Relaxed point defects in Hf8N5 (P-4m2)

Each is one defect in a periodic cell, named by the atoms that it adds and removes. Nearby atoms may have rearranged, and its site needn't be the most stable one. Unless it was free, the lattice is the bulk crystal's, which may come from another functional.

One interstitial Cu atom (CuHf40N25), relaxed in r2SCAN with the lattice free:
66
Lattice="0 0 9.201 9.0335 -4.5168 0 4.5168 9.0335 0" pbc="T T T"
N 6.766 -2.255 0.002
N 0.002 0 0.004
N 4.513 0.007 0.011
N 11.291 2.247 0.005
N 2.264 2.269 0.005
N 6.777 2.258 0.004
N 9.042 4.51 0.011
N 6.788 6.772 0.002
Hf 4.519 -2.258 0.114
Hf 9.027 -2.243 0.088
Hf 9.032 2.245 0.102
Hf 4.523 2.272 0.102
Hf 4.527 6.759 0.088
Hf 0.002 0 2.168
Hf 9.012 0.013 2.233
Hf 4.543 4.504 2.233
N 4.519 -2.258 2.264
N 9.029 -2.235 2.261
Hf 4.504 0.015 2.258
N 9.033 2.248 2.264
N 4.522 2.269 2.264
Hf 6.777 2.258 2.349
Hf 9.051 4.502 2.258
N 4.526 6.752 2.261
Hf 6.766 -2.242 2.354
Hf 11.292 2.224 2.355
Hf 2.263 2.292 2.355
Hf 6.789 6.758 2.354
Hf 4.519 -2.258 4.483
Hf 9.019 -2.082 4.484
Hf 9.011 2.204 4.498
Hf 4.543 2.313 4.498
Hf 4.536 6.598 4.484
N 6.75 -2.236 4.606
Cu 0.002 0 4.604
N 11.272 2.231 4.602
N 2.283 2.285 4.602
N 6.777 2.258 4.604
N 6.804 6.753 4.606
Hf 2.437 0.017 4.724
Hf 6.723 0.024 4.71
Hf 2.261 4.517 4.726
Hf 6.832 4.492 4.71
Hf 11.117 4.5 4.724
Hf 6.743 -2.256 6.853
N 2.284 0.007 6.947
N 6.767 0.003 6.944
Hf 11.277 2.247 6.854
Hf 2.277 2.27 6.854
Hf 6.777 2.258 6.859
N 2.261 4.517 6.944
N 6.788 4.514 6.944
N 11.271 4.51 6.947
Hf 6.811 6.773 6.853
Hf 0.002 0 7.04
Hf 4.532 0.024 6.976
Hf 9.021 -0.015 6.95
Hf 4.534 4.532 6.95
Hf 9.023 4.493 6.976
Hf 2.276 0.008 9.12
Hf 6.764 0.004 9.106
Hf 2.261 4.517 9.094
Hf 6.79 4.513 9.106
Hf 11.278 4.508 9.12
N 9.028 -0.006 9.198
N 4.526 4.523 9.198
